Relaxed structures: P4/nmm BiOCl(001) on Pnma La2TiO5(100)

3 cells of BiOCl(001) on 1 of La2TiO5(100), with [100] along [010]; the film is strained by +0.7% and −2.6% in the plane and +1.6% along its normal. The learned potential PET-MAD placed the film on the substrate, for up to three pairs of terminations. DFT then relaxed up to 6 Å on each side of the interface, with the rest of the substrate held and the rest of the film rigid, and the same atoms of each slab alone.

The interface (18 Bi, 18 Cl, 16 La, 58 O and 8 Ti atoms), relaxed in r2SCAN+rVV10:
118
Lattice="3.9194 0 0 0 11.378 0 0 0 56" pbc="T T F"
O 1.032 2.656 6.693
O 2.152 6.862 6.695
La 1.006 8.632 7.395
La 1.021 4.947 7.546
Ti 1.013 1.663 8.11
O 1.003 11.027 8.313
O 2.96 1.522 8.695
O 2.921 8.739 8.696
O 2.931 5.195 8.94
O 0.915 7.019 9.157
O 0.998 3.172 9.257
Ti 2.892 6.992 9.531
La 2.953 10.841 9.943
La 2.953 3.267 10.546
O 2.911 7.204 11.277
O 0.986 10.202 11.406
O 2.939 1.163 11.661
O 0.98 3.755 11.977
La 0.98 8.131 12.621
La 0.98 0.696 13.062
Ti 0.98 4.234 13.696
O 2.939 8.293 13.977
O 0.98 6.08 14.063
O 2.939 4.272 14.182
O 0.98 9.961 14.453
O 2.939 0.391 14.572
O 0.98 2.604 14.658
Ti 2.939 9.923 14.939
La 2.939 6.385 15.573
La 2.939 2.442 16.014
O 2.939 9.444 16.658
O 0.98 6.853 16.974
O 2.939 4.526 17.159
O 0.98 1.934 17.475
La 0.98 8.936 18.119
La 0.98 4.993 18.56
Ti 0.98 1.455 19.194
O 2.939 8.774 19.475
O 0.98 10.988 19.561
O 2.939 1.417 19.68
O 0.98 7.106 19.951
O 2.939 5.298 20.07
O 0.98 3.085 20.156
Ti 2.939 7.144 20.437
La 2.939 10.682 21.071
La 2.939 3.247 21.512
O 2.939 7.623 22.156
O 0.98 10.196 22.455
O 2.94 1.17 22.724
O 0.979 4.119 22.858
La 0.98 8.108 23.578
La 0.981 0.547 24.152
Ti 0.977 4.359 24.605
O 2.94 8.238 24.866
O 2.941 4.34 24.986
O 0.981 6.131 25.285
O 0.981 9.861 25.421
O 0.981 2.671 25.515
O 2.941 0.326 25.731
Ti 2.943 9.74 25.999
La 2.94 6.473 26.621
La 2.941 2.604 26.779
O 2.943 8.794 27.458
O 2.945 4.575 27.894
Cl 0.984 6.738 29.046
Cl 0.984 2.557 29.095
Cl 0.984 10.535 29.13
Bi 2.944 4.712 30.314
Bi 2.944 8.618 30.417
Bi 2.944 0.852 30.647
O 0.984 4.718 31.612
O 2.944 6.664 31.633
O 2.944 2.812 31.748
O 0.984 8.561 31.681
O 0.984 0.899 31.832
O 2.945 10.38 31.858
Bi 0.984 6.62 32.864
Bi 0.984 2.881 32.997
Bi 0.985 10.371 33.12
Cl 2.945 0.926 34.352
Cl 2.945 4.719 34.352
Cl 2.945 8.511 34.352
Cl 0.985 2.821 36.575
Cl 0.985 6.613 36.575
Cl 0.985 10.406 36.575
Bi 2.944 0.925 37.925
Bi 2.944 4.717 37.925
Bi 2.944 8.51 37.925
O 0.985 0.926 39.182
O 2.945 2.821 39.214
O 0.985 4.719 39.182
O 2.945 6.614 39.214
O 0.985 8.512 39.182
O 2.945 10.406 39.214
Bi 0.985 2.822 40.472
Bi 0.985 6.615 40.472
Bi 0.985 10.408 40.472
Cl 2.945 0.926 41.823
Cl 2.945 4.719 41.823
Cl 2.945 8.511 41.823
Cl 0.985 2.821 44.046
Cl 0.985 6.613 44.046
Cl 0.985 10.406 44.046
Bi 2.942 0.928 45.401
Bi 2.942 4.721 45.401
Bi 2.942 8.514 45.401
O 0.983 0.928 46.647
O 0.983 4.721 46.647
O 0.983 8.513 46.647
O 2.942 2.823 46.683
O 2.942 6.616 46.683
O 2.942 10.409 46.683
Bi 0.98 2.821 47.933
Bi 0.98 6.614 47.933
Bi 0.98 10.407 47.933
Cl 2.943 0.927 49.328
Cl 2.943 4.72 49.328
Cl 2.943 8.513 49.328

The strained slab of P4/nmm BiOCl(001) alone (18 Bi, 18 Cl and 18 O atoms), relaxed in r2SCAN+rVV10:
54
Lattice="3.9194 0 0 0 11.378 0 0 0 33.6" pbc="T T F"
Cl 0.988 2.833 6.672
Cl 0.988 6.626 6.672
Cl 0.988 10.418 6.672
Bi 2.944 0.934 8.066
Bi 2.944 4.726 8.066
Bi 2.944 8.519 8.066
O 0.987 0.935 9.317
O 0.987 4.728 9.317
O 0.987 8.521 9.317
O 2.948 2.832 9.351
O 2.948 6.625 9.351
O 2.948 10.418 9.351
Bi 0.987 2.833 10.598
Bi 0.987 6.626 10.598
Bi 0.987 10.419 10.598
Cl 2.95 0.933 11.952
Cl 2.95 4.726 11.952
Cl 2.95 8.518 11.952
Cl 0.99 2.828 14.175
Cl 0.99 6.62 14.175
Cl 0.99 10.413 14.175
Bi 2.949 0.932 15.526
Bi 2.949 4.724 15.526
Bi 2.949 8.517 15.526
O 0.989 0.933 16.783
O 2.949 2.828 16.814
O 0.989 4.726 16.783
O 2.949 6.621 16.814
O 0.989 8.519 16.783
O 2.949 10.413 16.814
Bi 0.99 2.829 18.072
Bi 0.99 6.622 18.072
Bi 0.99 10.415 18.072
Cl 2.95 0.933 19.423
Cl 2.95 4.726 19.423
Cl 2.95 8.518 19.423
Cl 0.99 2.828 21.646
Cl 0.99 6.62 21.646
Cl 0.99 10.413 21.646
Bi 2.946 0.935 23.001
Bi 2.946 4.728 23.001
Bi 2.946 8.521 23.001
O 0.988 0.935 24.248
O 0.988 4.728 24.248
O 0.988 8.52 24.248
O 2.947 2.83 24.283
O 2.947 6.623 24.283
O 2.947 10.416 24.283
Bi 0.984 2.828 25.534
Bi 0.984 6.621 25.534
Bi 0.984 10.414 25.534
Cl 2.948 0.934 26.928
Cl 2.948 4.727 26.928
Cl 2.948 8.52 26.928
